Relaxed crystal structures

Sc3Zr2N5 (C2/m), relaxed in r2SCAN:
{"group": "C2/m", "cell": {"a": 10.141, "b": 4.528, "c": 10.13, "beta": 90.06}, "sites": [["Sc", "2a", 0, 0, 0], ["Sc", "2d", 0, 0.5, 0.5], ["Sc", "4i", 0.2992, 0, 0.0968], ["Sc", "4i", 0.4013, 0, 0.8037], ["Zr", "4i", 0.1006, 0, 0.7029], ["Zr", "4i", 0.1985, 0, 0.3984], ["N", "2b", 0, 0.5, 0], ["N", "2c", 0, 0, 0.5], ["N", "4i", 0.0997, 0, 0.1987], ["N", "4i", 0.2, 0, 0.8996], ["N", "4i", 0.3022, 0, 0.6014], ["N", "4i", 0.3997, 0, 0.2983]]}
